Relaxed structures: amorphous La54Y24Al22 oxynitride with 39% N

A learned potential made each cell by melting and quenching, and DFT then relaxed it at 0 K.

A cell of the glass, with its volume free (Al10La23N21O33Y10), relaxed in r2SCAN+rVV10:
97
Lattice="11.5312 0 0 0 11.5312 0 0 0 11.5312" pbc="T T T"
O 4.349 1.068 0.123
O 2.759 3.625 0.153
Al 2.945 11.473 0.219
O 6.882 5.227 0.432
Y 3.551 5.716 0.504
La 7.732 7.419 0.531
O 4.799 7.636 0.64
O 8.308 11.371 0.672
N 6.812 2.301 0.938
La 11.257 5.254 0.98
O 1.786 0.898 1.09
O 11.311 2.51 1.147
N 10.554 9.277 1.096
O 3.13 9.976 1.133
O 9.122 3.924 1.207
Al 5.188 1.59 1.657
Al 7.356 3.987 1.651
Al 7.575 0.841 1.957
La 11.399 0.036 2.129
La 1.71 8.114 2.238
La 2.095 2.882 2.416
Al 10.062 2.93 2.356
N 5.986 0.064 2.464
La 5.267 9.142 2.521
O 2.742 5.304 2.6
N 7.814 8.231 2.745
N 9.086 1.483 2.81
O 11.355 6.843 2.801
N 4.3 2.431 3.041
Y 10.019 8.656 3.127
N 7.233 4.539 3.457
O 0.539 9.79 3.636
N 10.922 3.822 3.655
O 3.223 8.649 3.784
O 5.336 6.912 3.949
La 4.789 4.626 3.99
N 1.107 1.15 4.061
Y 7.456 6.689 4.239
O 9.524 10.626 4.259
La 2.654 10.902 4.394
Al 8.987 0.808 4.514
Y 5.471 1.035 4.589
Al 0.086 2.487 4.82
La 0.355 5.679 4.877
O 5.193 10.153 4.941
Y 8.856 3.849 4.961
N 9.461 6.1 5.385
N 7.45 0.788 5.5
N 10.217 1.578 5.623
La 7.464 9.943 5.565
La 4.221 7.877 5.768
Y 11.213 10.936 5.813
O 5.58 3.075 6.002
O 3.719 0.721 6.05
N 0.727 3.661 6.158
N 3.855 5.467 6.416
O 6.668 7.678 6.433
O 1.673 9.976 6.433
La 3.018 2.921 6.481
O 9.705 9.493 6.82
O 0.583 7.136 7.044
O 8.49 3.633 7.161
La 6.142 5.115 7.273
La 9.673 7.199 7.336
Y 6.974 1.898 7.492
Al 1.454 8.621 7.583
La 10.687 2.622 7.682
O 7.11 10.444 7.871
O 11.385 0.224 7.998
N 3.182 8.22 8.124
La 3.721 11.129 8.103
La 2.474 5.686 8.321
Y 9.231 10.769 8.616
N 2.671 3.01 8.745
O 7.753 6.382 8.738
La 6.563 8.465 8.808
O 5.272 1.195 8.853
O 6.352 3.706 8.99
O 0.435 9.162 8.996
O 8.344 1.227 9.163
Al 0.513 10.914 9.475
O 4.128 5.445 9.886
O 5.079 9.934 9.912
Y 4.488 3.124 10.03
O 10.656 3.405 9.968
N 2.232 11.252 10.031
La 8.324 4.675 10.094
N 8.446 9.285 10.23
La 1.29 2.246 10.526
La 3.246 8.614 10.534
La 6.391 0.104 10.564
N 10.642 11.383 10.611
Y 11.141 8.055 10.815
La 9.389 1.834 11.19
N 9.771 6.37 11.162
N 1.549 6.967 11.523
Al 9.447 10.234 11.503

A cell of the glass, with its volume free (Al9La23N21O33Y11), relaxed in r2SCAN+rVV10:
97
Lattice="11.6327 0 0 0 11.6327 0 0 0 11.6327" pbc="T T T"
O 7.136 6.68 0.096
Al 3.593 0.897 0.243
La 6.6 10.65 0.225
La 9.689 3.449 0.415
La 0.116 6.671 0.432
Y 2.852 4.872 0.582
O 2.756 2.46 0.668
La 5.703 2.975 0.864
Al 0.984 2.498 1.101
N 3.294 7.356 1.06
N 0.663 4.325 1.327
N 4.728 0.402 1.647
Y 5.589 6.666 1.58
O 5.907 9.004 1.725
La 3.569 9.708 1.715
O 7.602 0.286 2.035
N 11.375 10.432 2.203
N 4.107 4.822 2.369
O 1.058 1.529 2.592
O 9.943 2.378 2.601
Y 9.636 0.216 2.941
Al 6.083 0.617 2.943
O 9.073 4.87 2.898
N 6.029 2.472 3.202
La 3.342 1.771 3.291
Y 11.163 4.436 3.323
Al 0.864 11.502 3.263
La 2.609 6.809 3.42
N 6.566 6.313 3.505
Y 8.105 2.929 3.695
O 0.166 6.667 3.686
N 2.577 11.135 3.879
Al 8.216 5.851 4.115
La 6.636 8.606 4.099
La 10.603 8.919 4.137
N 4.07 8.539 4.239
O 8.578 10.198 4.19
La 5.154 4.512 4.431
N 5.791 11.327 4.589
O 11.277 11.615 4.642
Al 4.043 10.307 4.778
O 8.573 1.164 4.859
N 9.072 7.137 5.083
Al 7.627 11.332 5.218
O 7.784 4.339 5.317
O 3.139 5.618 5.303
O 3.76 2.537 5.437
N 11.245 4.14 5.536
Y 10.487 1.984 6.039
Y 11.146 6.472 5.952
O 0.143 8.766 6.155
La 1.393 11.044 6.322
La 1.868 3.709 6.387
O 6.306 8.328 6.423
O 3.771 10.652 6.517
Y 4.86 0.967 6.618
N 0.832 1.654 6.731
O 5.916 5.525 6.713
La 4.199 7.216 6.688
Al 6.993 4.161 6.91
O 7.84 10.986 6.906
Y 7.858 6.87 7.09
O 6.169 2.717 7.449
O 0.976 5.97 7.601
La 9.845 10.701 8.113
O 8.099 4.7 8.162
N 9.897 7.167 8.222
O 3.179 1.299 8.286
N 9.862 1.447 8.258
La 6.381 9.703 8.349
O 5.606 0.176 8.536
O 3.704 5.612 8.488
O 3.149 8.631 8.564
La 0.687 8.281 8.726
N 0.718 10.76 8.749
La 10.422 4.991 8.786
Al 2.02 5.466 8.943
O 1.804 3.721 8.984
La 7.624 1.504 9.108
La 0.688 1.563 9.062
La 4.222 3.148 9.112
O 6.879 7.346 9.082
Y 3.381 10.865 9.277
N 8.238 10.39 9.895
Y 7.063 5.219 10.203
La 4.094 7.412 10.325
N 1.66 6.409 10.422
La 8.857 7.901 10.418
O 4.973 9.665 10.489
O 4.79 1.596 10.766
O 11.147 8.633 10.831
N 9.883 5.575 10.903
N 7.583 3.119 10.996
O 4.892 4.818 10.995
N 2.482 11.182 11.383
O 11.498 1.788 11.545
La 0.176 10.832 11.515

A cell of the glass, with its volume free (Al9La24N21O33Y10), relaxed in r2SCAN+rVV10:
97
Lattice="11.77 0 0 0 11.77 0 0 0 11.77" pbc="T T T"
Al 3.67 1.205 0.115
N 3.406 3.057 0.143
Al 0.563 0.944 0.191
N 10.16 5.73 0.328
O 3.593 8.647 0.396
O 7.65 2.927 0.487
O 0.625 2.733 0.571
Al 3.482 4.831 0.604
O 5.195 5.201 0.577
La 10.08 3.426 0.702
N 8.829 11.034 0.655
O 6.737 7.797 0.954
La 7.7 5.741 1.065
Y 1.996 7.351 1.229
La 6.565 0.852 1.479
O 0.052 8.437 1.591
N 11.7 11.708 1.61
O 4.216 0.462 1.669
Al 9.871 11.728 2.083
La 8.02 9.311 2.16
O 3.205 5.466 2.283
Y 10.737 6.565 2.328
La 4.214 9.966 2.427
O 9.259 1.564 2.513
La 1.601 3.61 2.805
O 9.777 4.441 2.799
O 2.532 8.364 3.124
N 6.348 10.754 3.097
O 6.039 2.419 3.168
Y 5.002 4.501 3.209
La 0.734 10.195 3.189
O 7.088 5.069 3.253
O 9.07 7.511 3.379
Y 8.128 3.129 3.517
N 0.617 5.651 3.552
N 9.749 10.606 3.597
O 2.895 11.062 4.137
La 4.465 1.149 4.41
O 0.386 2.779 4.531
N 3.48 3.389 4.644
La 2.64 6.54 4.651
O 4.981 5.988 4.85
Y 10.792 4.572 4.899
La 10.58 1.056 4.961
La 7.521 6.505 5.167
Y 7.405 10.877 5.155
La 10.033 8.927 5.313
N 9.107 2.93 5.49
O 0.257 10.39 5.592
N 5.997 0.552 6.133
O 10.029 6.461 6.097
N 7.409 8.822 6.068
La 1.844 2.976 6.51
O 3.003 8.091 6.467
La 2.502 10.439 6.46
Y 4.875 4.57 6.728
N 9.524 10.955 6.662
O 0.12 4.557 6.782
N 11.707 1.239 7.137
O 2.954 5.437 7.115
La 7.602 2.093 7.21
N 6.609 5.824 7.236
Al 11.311 11.181 7.178
La 5.354 8.1 7.345
O 2.887 0.961 7.396
Al 11.179 6.07 7.448
Al 2.45 6.988 7.845
N 0.648 7.269 8.035
O 5.41 2.989 8.238
O 4.081 10.196 8.281
La 5.007 0.544 8.414
La 8.283 9.791 8.408
N 0.793 10.416 8.409
La 10.768 3.107 8.525
Y 8.183 5.409 8.841
O 7.436 0.147 8.88
N 10.385 5.411 8.944
Al 0.129 8.783 8.886
Y 1.211 0.817 9.116
O 3.59 7.475 9.133
N 8.418 3.084 9.215
O 6.518 8.482 9.259
O 10.215 8.946 9.441
O 1.255 3.079 9.506
La 2.822 9.689 10.178
Y 11.663 6.298 10.505
N 11.013 0.88 10.57
La 8.641 1.041 10.579
La 5.888 3.449 10.61
O 7.004 5.622 10.581
O 0.832 8.453 10.594
La 5.38 7.344 10.89
O 5.292 1.103 11.006
Al 1.763 3.548 11.126
N 2.203 0.291 11.159
La 10.913 10.068 11.515
N 1.856 5.4 11.592

A cell of the glass, with its volume free (Al10La23N21O33Y10), relaxed in r2SCAN+rVV10:
97
Lattice="11.6632 0 0 0 11.6632 0 0 0 11.6632" pbc="T T T"
La 8.447 1.468 0.07
N 9.917 6.823 0.16
O 8.683 10.539 0.22
N 8.808 4.055 0.399
Y 2.137 8.412 0.413
N 2.597 1.386 0.545
Al 8.322 6.029 0.616
Y 4.253 11.367 0.579
La 11.223 4.804 0.688
La 4.713 5.186 0.845
O 10.599 0.664 0.874
O 6.075 9.922 1.108
Al 10.278 10.534 1.062
N 3.63 7.105 1.409
O 2.306 4.306 1.496
Al 6.033 2.282 1.712
O 3.311 9.936 2.047
N 7.773 1.617 2.117
O 5.066 0.874 2.258
O 8.003 6.443 2.379
O 1.015 7.841 2.402
Y 5 8.472 2.419
La 2.913 2.309 2.598
La 10.362 7.413 2.644
N 5.374 3.64 2.739
N 10.584 10.022 2.771
La 8.349 3.989 3.014
N 10.619 4.9 3.035
Y 6.859 11.289 3.146
La 10.397 1.093 3.243
La 2.36 6.175 3.225
La 1.473 9.994 3.476
O 0.767 2.201 3.798
O 5.077 6.511 3.802
Al 5.389 4.793 4.102
N 6.266 9.184 4.265
O 8.66 11.602 4.303
O 2.861 0.416 4.456
Y 7.466 7.212 4.508
O 9.332 2.633 4.781
O 2.749 8.489 4.847
O 6.97 4.913 4.91
Y 9.849 9.954 4.931
O 6.148 0.389 5.128
Al 1.356 1.148 5.129
N 9.755 7.631 5.116
La 11.194 4.149 5.192
O 4.112 4.332 5.222
N 0.044 11.45 5.201
O 1.402 5.639 5.398
La 4.439 10.351 5.455
La 4.723 2.026 5.663
Y 8.309 1.169 6.105
La 4.609 7.12 6.18
N 1.816 2.293 6.482
La 0.734 7.782 6.473
Al 9.356 6.88 6.903
N 7.425 7.077 6.898
O 9.166 10.745 6.911
O 6.599 2.44 7.018
La 2.734 4.499 7.175
Y 7.19 4.741 7.159
N 9.741 5.029 7.303
O 3.949 0.388 7.445
N 4.909 9.035 7.36
Y 11.355 11.457 7.403
O 1.211 9.752 7.497
O 9.941 1.501 7.649
La 7.321 9.364 7.576
O 5.125 5.475 7.717
Al 2.542 1.416 7.892
N 1.797 6.459 8.146
N 10.388 7.769 8.184
La 3.104 9.954 8.721
O 3.453 2.649 8.81
O 1.377 0.526 8.852
La 9.841 3.304 8.901
Y 11.485 6.079 9.209
La 5.675 1.952 9.333
O 7.447 3.692 9.313
La 5.738 7.073 9.603
Al 2.591 6.577 9.806
N 7.29 8.941 9.912
N 0.132 3.909 10.107
O 3.557 8.01 10.067
O 3.654 5.259 10.29
La 9.689 8.606 10.319
O 6.205 -0.001 10.678
La 2.318 3.395 10.798
O 1.181 6.732 10.892
Al 7.221 4.139 11.029
O 2.671 10.397 11.009
La 0.905 0.238 11.106
N 6.741 5.887 11.347
Al 7.016 10.151 11.257
N 6.015 2.816 11.565
O 11.455 9.829 11.59

A cell of the glass, with its volume free (Al9La23N21O33Y11), relaxed in r2SCAN+rVV10:
97
Lattice="11.6149 0 0 0 11.6149 0 0 0 11.6149" pbc="T T T"
N 3.036 7.67 0.249
Y 8.549 3.937 0.323
La 9.992 10.149 0.292
La 11.118 1.985 0.447
Al 6.15 2.647 0.796
La 9.867 6.83 0.75
O 6.178 4.541 0.9
Al 1.423 8.115 1.034
La 2.27 11.01 1.006
N 10.717 4.145 1.137
N 1.731 1.765 1.516
N 7.803 2.107 1.47
La 1.369 4.943 1.518
O 4.456 10.34 1.451
N 6.337 7.55 1.666
O 4.767 2.122 1.779
O 10.607 0.183 1.946
N 0.293 6.964 1.872
O 8.539 5.536 2.049
O 7.44 10.382 2.037
Al 6.781 5.763 2.117
O 9.348 8.42 2.395
O 1.875 9.199 2.441
La 4.022 8.02 2.603
Al 7.598 8.664 2.605
Y 8.644 0.762 2.932
La 5.246 0.107 3.115
Y 3.347 3.1 3.119
N 3.577 5.569 3.093
La 10.131 4.45 3.543
La 0.657 1.219 3.692
N 0.959 3.82 3.821
O 6.601 5.206 3.811
La 11.473 8.562 3.834
O 3.355 1.186 4.195
O 10.047 2.019 4.234
Al 4.951 5.398 4.326
O 7.223 8.385 4.298
O 6.986 0.816 4.539
O 4.726 9.724 4.539
O 0.408 10.718 4.695
La 1.967 5.748 4.949
O 4.575 3.784 5.046
O 10.765 6.42 5.055
O 4.9 6.91 5.328
Al 5.773 8.525 5.312
La 7.057 3.228 5.561
N 1.535 8.024 5.62
La 8.53 7.192 5.855
La 2.601 10.171 5.932
O 9.096 4.278 6.014
Y 3.441 2.197 6.348
La 11.449 3.334 6.277
O 1.42 1.238 6.374
Y 6.472 11.438 6.469
O 2.094 4.178 6.64
N 10.004 8.921 6.553
La 10.71 11.234 6.598
N 6.534 8.823 6.939
O 4.19 0.047 6.975
La 0.039 7.605 7.228
O 8.476 11.413 7.246
N 6.306 1.93 7.413
O 6.616 4.999 7.358
Y 5.185 6.627 7.677
O 1.046 10.234 7.899
O 10.954 1.695 7.98
O 3.912 8.836 8.057
N 11.244 4.59 8.29
La 8.85 4.833 8.426
O 8.619 7.215 8.424
Al 5.616 9.143 8.523
Y 8.573 9.558 8.515
Y 1.45 0.834 8.631
N 3.336 2.393 8.674
Y 5.454 3.514 8.806
La 2.083 4.498 8.98
Y 4.712 0.491 9.093
N 4.192 5.4 9.105
Al 10.954 2.991 9.211
N 6.382 10.622 9.289
La 8.124 1.096 9.352
La 2.317 9.129 9.687
N 5.926 7.715 9.766
N 9.665 11.037 9.926
Al 7.669 7.22 9.98
O 0.807 2.476 10.109
N 9.377 2.997 10.077
N 2.816 11.328 10.267
N 5.761 2.2 10.637
O 8.216 5.72 10.655
O 8.491 8.516 10.886
Y 4.568 6.097 11.203
La 3.269 2.276 11.314
O 2.933 4.494 11.454
O 0.605 9.29 11.569
La 6.181 9.549 11.592

A cell of the glass, with its volume free (Al10La24N22O33Y10), relaxed in r2SCAN+rVV10:
99
Lattice="11.7952 0 0 0 11.7952 0 0 0 11.7952" pbc="T T T"
Y 5.962 0.27 0.093
N 4.706 2.216 0.17
N 7.669 1.975 0.502
La 10.81 5.669 0.482
La 2.806 6.208 0.522
N 6.133 4.718 0.69
N 3.681 11.18 0.67
La 11.635 1.882 0.891
Al 3.289 1.253 0.991
La 7.132 6.806 1.043
Y 8.826 11.603 1.314
O 4.729 7.895 1.431
O 0.965 5.91 1.753
Y 4.829 3.367 2.195
N 9.029 5.889 2.186
La 2.407 9.338 2.192
La 8.421 3.534 2.365
O 3.621 5.108 2.41
O 9.672 9.774 2.363
N 6.85 11.692 2.374
N 2.783 2.189 2.487
O 11.201 3.537 2.734
La 5.755 9.87 2.816
N 9.937 1.037 2.856
O 0.964 10.913 2.944
La 1.62 4.357 3.321
Y 9.132 7.857 3.273
O 6.44 2.956 3.594
N 6.963 7.874 3.662
Y 10.769 10.987 3.765
La 4.68 6.642 3.856
O 2.625 7.613 3.942
O 3.683 10.585 3.885
Y 2.124 0.667 3.968
Al 10.735 2.34 3.998
La 7.807 0.756 4.463
N 9.301 3.067 4.972
N 0.373 1.803 5.073
O 9.708 7.537 5.307
N 3.877 4.275 5.43
O 0.886 5.031 5.529
La 10.439 5.264 5.515
Al 4.219 11.009 5.517
O 5.977 11.227 5.526
La 5.213 2.353 5.575
N 9.462 11.199 5.598
N 3.356 0.854 5.864
La 7.256 7.571 6.096
La 2.074 7.062 6.196
N 4.927 7.302 6.241
Y 2.039 3.164 6.4
Al 8.378 3.528 6.568
Y 10.547 1.09 6.731
O 7.322 5.083 6.661
O 3.642 9.874 6.769
N 7.411 2.053 7.097
La 10.272 9.261 7.095
O 0.451 8.068 7.306
La 4.858 5.213 7.379
O 11.71 11.168 7.519
N 9.875 4.28 7.619
Al 4.458 8.508 7.611
La 6.881 11.358 7.847
La 2.191 11.564 7.789
O 4.83 2.762 7.969
O 2.437 4.744 7.975
O 8.537 7.671 8.085
O 1.631 2.081 8.297
O 5.807 9.264 8.53
Al 6.463 2.5 8.633
N 3.271 7.513 8.684
O 8.853 10.742 8.682
O 10.521 1.586 8.853
La 11.719 3.716 9.133
La 8.484 5.549 9.088
Al 2.612 5.875 9.306
O 3.684 0.145 9.622
O 6.669 1.069 9.694
Y 10.977 11.316 9.705
La 3.435 2.569 9.821
La 0.943 8.261 9.753
O 10.631 9.122 9.763
N 6.654 3.895 9.855
La 8.316 8.867 10.092
O 1.323 10.685 10.086
O 3.967 5.094 10.25
N 1.117 5.862 10.384
Y 9.002 2 10.457
O 6.182 6.913 10.501
Al 5.67 5.251 10.716
La 4.682 8.834 10.865
Al 2.603 11.486 10.959
O 9.003 6.779 11.06
N 10.518 3.567 11.189
N 10.243 0.487 11.54
O 1.968 1.32 11.515
Al 6.404 3.07 11.601
O 6.705 9.905 11.632
O 2.397 8.431 11.733
